Relaxed structures from a DFT study of these cases:
- a Ge dangling bond (backed by three O) with added F near the interface of nitrided GeO2 on Ge(001)
- a Ge dangling bond (backed by three O) near the interface of nitrided GeO2 on Ge(001)

They can include metastable forms and reference structures, such as a clean host or a free molecule. Learned potentials proposed many of the starting structures, and made any amorphous part.

A periodic cell (FGe125H4N8O56, charge -1), relaxed in r2SCAN:
194
Lattice="11.3532 0 0 0 11.3532 0 0.4159 -0.037 28.0251" pbc="T T T"
O 5.564 0.121 0.196
O 5.628 5.506 0.222
O 0.163 6.248 0.292
Ge 6.903 6.631 0.813
Ge 4.563 10.11 0.758
Ge 1.193 0.967 0.854
Ge 9.598 3.568 0.997
Ge 4.456 4.404 1.008
Ge 10.657 10.622 0.952
Ge 7.74 1.965 1.058
Ge 1.555 7.127 1.05
Ge 5.873 8.503 2.104
Ge 0.173 2.762 2.225
Ge 8.651 5.554 2.161
Ge 2.966 11.296 2.228
Ge 8.792 0.123 2.283
Ge 5.85 2.844 2.307
Ge 0.191 8.729 2.252
Ge 2.961 5.691 2.405
Ge 10.078 7.119 3.512
Ge 7.342 9.911 3.544
Ge 4.407 1.383 3.63
Ge 1.551 4.189 3.682
Ge 7.243 4.287 3.743
Ge 4.446 7.174 3.674
Ge 10.159 1.444 3.804
Ge 1.634 9.946 3.784
Ge 0.129 5.685 5.009
Ge 8.7 8.498 5.028
Ge 5.877 11.307 5
Ge 3 2.796 5.088
Ge 8.687 2.868 5.137
Ge 5.848 5.738 5.111
Ge 0.207 0.012 5.175
Ge 3.042 8.516 5.151
Ge 7.267 1.386 6.474
Ge 4.419 4.26 6.48
Ge 10.101 4.301 6.518
Ge 1.583 7.05 6.479
Ge 7.279 7.139 6.516
Ge 4.476 9.947 6.515
Ge 10.115 9.905 6.502
Ge 1.606 1.426 6.574
Ge 3.04 -0.01 7.934
Ge 5.843 2.821 7.878
Ge 0.166 2.867 7.943
Ge 3.002 5.653 7.927
Ge 8.69 5.712 7.922
Ge 0.185 8.481 7.902
Ge 8.692 11.34 7.912
Ge 5.862 8.527 7.956
Ge 4.44 1.415 9.33
Ge 7.257 4.265 9.287
Ge 10.121 7.102 9.344
Ge 1.622 9.886 9.326
Ge 10.095 1.426 9.358
Ge 1.595 4.249 9.372
Ge 4.424 7.082 9.363
Ge 7.291 9.942 9.358
Ge 5.857 0.008 10.742
Ge 8.645 2.888 10.744
Ge 0.193 11.304 10.718
Ge 3.021 2.804 10.758
Ge 5.861 5.644 10.756
Ge 0.18 5.692 10.76
Ge 3.015 8.494 10.815
Ge 8.705 8.511 10.759
Ge 1.621 1.335 12.147
Ge 7.201 1.48 12.153
Ge 4.444 4.208 12.175
Ge 10.07 4.324 12.161
Ge 1.576 7.061 12.24
Ge 7.292 7.081 12.168
Ge 4.49 9.933 12.195
Ge 10.14 9.902 12.172
Ge 8.678 0.059 13.433
Ge 11.476 2.787 13.414
Ge 3.036 5.59 13.585
Ge 5.908 8.487 13.608
Ge 3.085 11.332 13.635
Ge 5.774 2.802 13.701
Ge 8.695 5.755 13.676
Ge 11.487 8.462 13.68
Ge 10.052 1.45 14.864
Ge 1.53 4.09 14.853
Ge 7.358 10.027 14.906
Ge 7.287 4.236 14.999
Ge 4.461 7.038 14.979
Ge 1.657 9.886 14.993
Ge 4.38 1.363 15.251
Ge 9.997 7.201 15.275
Ge 11.564 0.075 16.157
Ge 0.349 5.7 16.221
Ge 8.728 2.854 16.348
Ge 2.782 8.132 16.35
Ge 6.005 5.778 16.392
Ge 2.515 2.536 16.518
Ge 9.052 9.248 16.503
Ge 5.976 11.262 16.5
O 1.687 6.779 16.567
O 7.178 7.051 16.871
N 1.207 1.322 17.203
H 9.661 3.694 17.211
N 10.46 10.29 17.175
O 4.976 10.126 17.445
O 11.529 4.776 17.75
Ge 7.239 1.579 17.781
O 5.708 2.478 18.034
N 2.946 3.602 18.02
O 5.367 5.254 17.964
O 3.219 8.181 18.057
N 8.092 9.355 18.111
Ge 7.331 7.743 18.495
Ge 4.69 3.771 18.605
Ge 4.574 9.005 18.736
Ge 1.566 0.617 18.84
Ge 1.52 4.431 18.843
Ge 11.108 9.598 18.775
O 1.391 10.219 18.754
O 11.227 7.859 18.883
O 3.239 0.917 19.224
O 5.766 7.837 19.228
N 8.217 1.106 19.307
O 8.405 6.719 19.365
Ge 8.431 10.598 19.484
O 1.871 5.945 19.633
O 8.616 3.963 19.803
O 0.795 3.534 20.137
O 10.04 10.173 20.053
O 0.51 0.867 20.199
Ge 0.488 6.865 20.204
O 4.145 9.707 20.262
O 4.821 3.785 20.352
Ge 8.868 5.544 20.546
Ge 3.931 0.027 20.573
Ge 8.481 2.403 20.64
O 7.169 10.12 20.569
O 5.419 0.887 20.8
O 10.555 5.87 20.871
Ge 11.639 2.273 21.201
Ge 5.419 2.527 21.43
O 1.168 7.848 21.46
O 9.938 2.267 21.613
O 7.13 2.664 21.766
O 2.909 0.118 21.966
O 7.919 5.597 22.016
Ge 7.233 9.89 22.303
O 8.138 8.382 22.362
O 1.287 2.304 22.645
O 4.25 2.567 22.75
H 5.834 9.891 22.87
Ge 2.828 1.538 22.994
Ge 7.423 6.943 23.019
O 5.686 7.21 22.986
O 8.255 11.135 23
Ge 1.513 7.412 23.115
O 1.633 5.638 23.291
O 3.069 8.086 23.557
O 11.544 8.236 23.921
Ge 4.477 7.28 24.241
O 3 0.852 24.577
O 4.149 5.613 24.656
O 7.862 6.897 24.672
Ge 8.528 11.244 24.739
F 10.183 3.604 24.795
Ge 2.479 5.096 24.765
O 9.363 1.345 25.081
O 2.622 3.417 25.236
Ge 11.088 9.334 25.203
O 9.393 9.76 25.181
O 0.487 10.927 25.185
O 6.9 11.188 25.462
O 4.954 8.16 25.684
Ge 2.059 0.008 25.792
O 10.255 6.006 25.853
O 1.756 6.194 25.901
Ge 9.168 2.863 26.047
N 7.955 4.272 25.993
Ge 8.513 5.968 25.983
O 2.695 9.775 26.116
O 5.075 1.934 26.188
H 7.107 4.131 26.525
Ge 3.465 2.547 26.565
Ge 6.451 0.957 26.747
Ge 11.615 6.663 26.65
O 11.464 8.42 26.662
Ge 3.945 8.871 26.947
N 2.282 1.224 27.14
N 7.904 1.864 27.279
O 10.414 3.23 27.323
O 8.1 7.047 27.33
H 10.49 10.317 27.603
O 3.693 3.727 27.85
O 3.151 7.577 27.848

A periodic cell (FGe125H4N8O56, charge -1), relaxed in HSE06:
194
Lattice="11.3532 0 0 0 11.3532 0 0.4159 -0.037 28.0251" pbc="T T T"
O 5.702 11.149 0.219
O 5.705 5.299 0.269
O 3.788 2.878 0.485
Ge 4.536 9.897 0.707
Ge 6.971 6.442 0.807
Ge 1.48 7.016 0.846
Ge 1.22 0.806 0.954
Ge 10.678 10.472 1.004
Ge 9.605 3.502 1.065
Ge 7.756 1.878 1.245
Ge 4.627 4.246 1.235
Ge 5.884 8.337 2.059
Ge 0.196 2.64 2.237
Ge 8.683 5.459 2.259
Ge 2.945 5.631 2.277
Ge 0.216 8.565 2.259
Ge 3.032 11.163 2.253
Ge 8.821 11.344 2.33
Ge 5.98 2.807 2.6
Ge 7.313 9.801 3.531
Ge 1.57 4.137 3.636
Ge 10.104 7.033 3.567
Ge 4.441 7.057 3.64
Ge 4.431 1.278 3.683
Ge 10.179 1.354 3.832
Ge 1.683 9.805 3.779
Ge 7.374 4.238 3.938
Ge 0.167 5.604 5.027
Ge 8.698 8.436 5.035
Ge 5.894 11.211 5.032
Ge 3.007 2.742 5.074
Ge 5.848 5.681 5.147
Ge 8.784 2.774 5.249
Ge 3.088 8.415 5.163
Ge 0.251 11.264 5.158
Ge 7.279 1.315 6.5
Ge 4.416 4.2 6.49
Ge 1.606 6.987 6.493
Ge 7.275 7.103 6.535
Ge 4.488 9.874 6.539
Ge 10.12 9.857 6.496
Ge 1.616 1.37 6.56
Ge 10.168 4.248 6.58
Ge 5.853 2.778 7.88
Ge 3.018 5.607 7.946
Ge 8.704 5.675 7.923
Ge 0.196 8.442 7.891
Ge 3.053 11.306 7.93
Ge 8.712 11.295 7.929
Ge 0.213 2.81 7.978
Ge 5.876 8.492 7.989
Ge 4.441 1.394 9.331
Ge 7.253 4.245 9.283
Ge 10.123 7.085 9.34
Ge 1.614 9.869 9.318
Ge 10.098 1.403 9.37
Ge 1.616 4.218 9.395
Ge 4.425 7.061 9.377
Ge 7.296 9.925 9.374
Ge 5.864 0.012 10.744
Ge 8.651 2.888 10.738
Ge 0.187 5.682 10.748
Ge 0.191 11.29 10.723
Ge 3.042 2.794 10.774
Ge 5.869 5.639 10.761
Ge 3.01 8.495 10.809
Ge 8.709 8.499 10.757
Ge 1.615 1.34 12.139
Ge 7.195 1.506 12.148
Ge 10.057 4.349 12.15
Ge 4.443 4.232 12.181
Ge 1.567 7.068 12.226
Ge 7.291 7.092 12.171
Ge 10.118 9.906 12.171
Ge 4.475 9.956 12.183
Ge 8.658 0.078 13.428
Ge 11.469 2.815 13.38
Ge 3.08 0.014 13.628
Ge 3.029 5.627 13.588
Ge 5.894 8.518 13.584
Ge 5.79 2.857 13.692
Ge 8.707 5.796 13.686
Ge 11.461 8.462 13.654
Ge 10.035 1.499 14.826
Ge 1.489 4.147 14.825
Ge 1.618 9.902 14.929
Ge 7.295 10.078 14.903
Ge 7.286 4.305 15.009
Ge 4.449 7.103 14.973
Ge 4.365 1.461 15.204
Ge 9.976 7.27 15.306
Ge 11.56 0.121 16.081
Ge 0.327 5.74 16.234
Ge 8.724 2.895 16.33
Ge 2.73 8.191 16.317
Ge 6.007 5.881 16.387
Ge 5.909 0.011 16.472
Ge 2.51 2.625 16.467
O 1.726 6.766 16.493
Ge 8.994 9.357 16.51
O 7.162 7.141 16.928
N 1.333 1.287 17.052
N 10.404 10.418 17.127
H 9.674 3.716 17.195
O 4.815 10.391 17.474
Ge 7.167 1.676 17.734
O 11.516 4.793 17.751
O 5.666 2.642 17.869
O 5.26 5.384 17.899
N 2.899 3.673 17.992
O 3.047 8.433 18.02
N 7.997 9.525 18.098
Ge 4.644 3.881 18.546
Ge 7.178 7.945 18.504
O 11.086 8.005 18.667
Ge 4.374 9.267 18.743
Ge 11.008 9.752 18.739
Ge 1.399 0.792 18.79
Ge 1.508 4.519 18.873
O 1.256 10.404 18.876
O 5.58 8.086 19.132
N 8.068 1.238 19.299
O 1.804 6.127 19.495
Ge 8.339 10.748 19.492
O 2.857 1.2 19.61
O 11.325 1.394 19.576
O 8.131 7.02 19.587
O 8.427 4.168 19.727
Ge 0.399 7.041 19.981
O 9.95 10.303 20.023
O 0.991 3.761 20.349
O 4.838 3.941 20.266
O 3.929 9.944 20.265
Ge 8.774 5.712 20.502
O 5.274 1.072 20.641
Ge 8.342 2.595 20.565
O 10.486 6.013 20.614
O 7.167 10.2 20.643
Ge 3.75 0.23 20.788
Ge 11.479 2.398 21.006
O 1.026 8.253 21.071
Ge 5.318 2.66 21.381
O 9.809 2.563 21.507
O 7.032 2.792 21.723
O 8.03 5.739 22.086
O 1.031 1.702 22.275
O 3.155 0.332 22.382
Ge 7.247 10.03 22.376
O 8.14 8.535 22.604
O 4.213 2.773 22.699
Ge 1.392 7.904 22.73
F 0.985 6.239 22.802
O 5.657 7.325 22.854
Ge 7.372 7.045 23.037
H 5.858 10.097 22.962
O 8.312 11.285 23.013
Ge 2.616 1.977 23.09
O 3.026 8.124 23.23
O 11.601 8.884 23.573
O 1.946 3.584 23.703
Ge 4.33 7.222 23.983
O 4.059 5.523 24.149
Ge 8.612 0.005 24.728
O 2.768 1.327 24.748
O 7.612 6.774 24.723
Ge 2.671 4.673 24.794
O 9.356 1.535 25.123
Ge 11.143 9.48 25.129
H 7.16 4.021 25.174
O 9.457 9.899 25.21
O 1.691 6.036 25.332
O 4.762 7.957 25.522
O 0.462 11.046 25.485
O 7.04 11.181 25.496
N 8.044 4.152 25.643
O 10.266 5.891 25.565
Ge 2.106 0.134 25.797
O 2.909 9.939 25.805
Ge 8.547 5.858 25.851
O 5.056 1.592 26.209
Ge 8.861 2.715 26.336
O 3.223 3.91 26.274
Ge 11.699 6.522 26.297
O 11.543 8.276 26.324
Ge 6.443 0.76 26.847
Ge 3.874 8.833 26.753
Ge 3.636 2.359 26.918
N 2.323 1.129 27.301
O 10.182 3.386 27.296
O 8.283 6.735 27.354
N 7.777 1.791 27.472
O 2.858 7.652 27.568
H 10.536 10.049 27.671
O 0.627 6.077 27.979

A periodic cell (Ge125H4N8O56), relaxed in r2SCAN:
193
Lattice="11.3532 0 0 0 11.3532 0 0.4159 -0.037 28.0251" pbc="T T T"
O 5.572 11.312 0.141
O 5.728 5.326 0.198
O 3.71 3.015 0.383
Ge 1.537 7.028 0.664
Ge 4.499 9.992 0.677
Ge 6.988 6.465 0.774
Ge 1.2 0.856 0.938
Ge 9.571 3.545 1.017
Ge 10.663 10.517 0.964
Ge 7.738 1.9 1.18
Ge 4.634 4.297 1.187
Ge 5.893 8.403 1.987
Ge 0.216 8.553 2.124
Ge 0.173 2.694 2.195
Ge 2.957 5.686 2.216
Ge 2.999 11.206 2.246
Ge 8.815 0.028 2.3
Ge 8.664 5.477 2.258
Ge 5.965 2.818 2.54
Ge 10.122 7.048 3.518
Ge 7.318 9.834 3.504
Ge 1.575 4.179 3.583
Ge 4.449 7.111 3.589
Ge 4.43 1.304 3.661
Ge 1.654 9.792 3.713
Ge 10.17 1.394 3.803
Ge 7.346 4.24 3.911
Ge 3.006 2.772 5.041
Ge 0.178 5.624 4.999
Ge 8.713 8.452 4.996
Ge 5.894 11.233 5.013
Ge 5.839 5.703 5.112
Ge 3.079 8.439 5.124
Ge 0.238 11.268 5.111
Ge 8.771 2.793 5.232
Ge 7.284 1.321 6.492
Ge 1.622 1.369 6.519
Ge 4.421 4.214 6.473
Ge 1.618 6.998 6.473
Ge 7.291 7.106 6.503
Ge 4.486 9.886 6.513
Ge 10.127 9.862 6.479
Ge 10.176 4.26 6.552
Ge 0.219 2.804 7.947
Ge 5.859 2.783 7.873
Ge 3.024 5.612 7.933
Ge 8.717 5.678 7.911
Ge 0.207 8.443 7.883
Ge 3.06 11.314 7.916
Ge 8.718 11.293 7.918
Ge 5.883 8.494 7.955
Ge 4.457 1.389 9.332
Ge 7.28 4.234 9.28
Ge 10.14 7.076 9.344
Ge 1.633 9.864 9.316
Ge 10.118 1.392 9.357
Ge 1.627 4.205 9.374
Ge 4.448 7.054 9.361
Ge 7.302 9.913 9.358
Ge 5.885 -0.005 10.748
Ge 8.675 2.864 10.743
Ge 5.894 5.632 10.75
Ge 0.205 11.279 10.724
Ge 3.052 2.791 10.77
Ge 0.203 5.652 10.752
Ge 3.038 8.479 10.807
Ge 8.713 8.491 10.753
Ge 1.632 1.33 12.139
Ge 7.234 1.469 12.166
Ge 4.476 4.219 12.173
Ge 10.088 4.306 12.173
Ge 1.596 7.038 12.225
Ge 7.312 7.072 12.179
Ge 4.508 9.929 12.199
Ge 10.12 9.894 12.173
Ge 11.495 2.771 13.432
Ge 8.69 0.054 13.49
Ge 3.094 -0.009 13.619
Ge 3.082 5.607 13.601
Ge 11.462 8.426 13.632
Ge 5.931 8.489 13.622
Ge 5.817 2.83 13.682
Ge 8.726 5.762 13.69
Ge 1.572 4.092 14.84
Ge 10.091 1.44 14.922
Ge 1.622 9.859 14.884
Ge 7.315 4.262 15.012
Ge 4.499 7.066 15.034
Ge 7.38 9.998 14.978
Ge 4.413 1.411 15.192
Ge 10.034 7.197 15.318
Ge 0.267 0.019 16.177
Ge 0.411 5.684 16.236
Ge 2.731 8.186 16.295
Ge 8.78 2.908 16.364
Ge 6.066 5.821 16.44
Ge 5.979 0.002 16.477
Ge 2.582 2.555 16.499
Ge 9.1 9.259 16.613
O 1.71 6.8 16.657
O 7.288 7.015 17.016
N 1.459 1.157 17.107
H 9.706 3.77 17.21
N 10.541 10.273 17.291
Ge 7.218 1.674 17.725
O 11.598 4.686 17.728
O 4.93 10.649 17.731
O 5.665 2.555 17.894
N 2.963 3.64 18.015
O 5.34 5.333 17.973
O 2.954 8.719 17.954
N 8.06 9.428 18.178
Ge 4.703 3.824 18.594
Ge 7.146 7.891 18.553
Ge 4.357 9.354 18.745
Ge 1.433 0.818 18.883
Ge 1.579 4.506 18.876
O 5.467 8.039 18.942
Ge 11.032 9.773 19.015
N 8.014 1.187 19.336
O 11.115 8.059 19.314
O 1.25 10.467 19.267
O 11.32 1.542 19.507
O 1.798 6.141 19.504
Ge 8.283 10.707 19.539
O 2.886 1.251 19.72
O 8.12 4.086 19.71
O 7.864 7.003 19.853
O 9.889 10.423 20.183
O 4.873 3.883 20.323
O 10.346 5.622 20.301
Ge 0.344 6.731 20.281
O 3.918 9.893 20.34
O 1.109 3.803 20.418
Ge 8.62 5.584 20.487
Ge 8.268 2.537 20.595
O 7.061 10.106 20.626
O 5.292 0.985 20.791
Ge 3.733 0.186 20.86
Ge 11.452 2.489 20.982
Ge 5.32 2.607 21.459
O 9.778 2.686 21.473
O 7.033 2.723 21.852
O 0.733 6.843 21.982
O 8.14 5.666 22.188
O 0.945 1.743 22.284
O 3.081 0.33 22.444
Ge 7.206 10 22.362
O 8.193 8.551 22.594
O 4.19 2.782 22.763
O 5.707 7.297 22.768
O 8.25 11.311 22.941
Ge 2.556 2.013 23.034
Ge 7.436 7.046 22.998
H 5.845 10.024 23.012
O 3.074 8.02 23.219
Ge 1.42 7.564 23.363
O 1.926 3.765 23.497
O 11.676 8.857 23.71
Ge 4.48 7.293 23.998
O 4.156 5.607 24.324
H 7.647 4.028 24.537
Ge 8.521 0.076 24.664
O 2.599 1.51 24.749
Ge 2.696 4.735 24.652
O 7.556 6.841 24.718
O 1.485 6.316 24.798
O 9.324 1.583 25.041
Ge 11.059 9.586 25.174
O 9.363 9.956 25.167
O 10.236 6.009 25.367
O 6.932 11.303 25.417
N 8.014 4.167 25.473
O 4.889 8.166 25.46
O 0.386 11.152 25.484
O 2.852 10.004 25.699
Ge 2.052 0.211 25.765
Ge 8.517 5.864 25.776
O 4.968 1.777 26.088
O 2.914 4.037 26.235
Ge 11.613 6.647 26.175
Ge 8.824 2.768 26.258
O 11.453 8.378 26.397
Ge 3.877 8.949 26.685
Ge 6.338 0.914 26.761
Ge 3.524 2.484 26.838
O 10.104 3.514 27.23
N 2.305 1.177 27.279
O 8.394 6.643 27.338
O 2.854 7.632 27.298
N 7.722 1.879 27.405
H 10.474 10.201 27.625
O 0.776 5.998 27.703
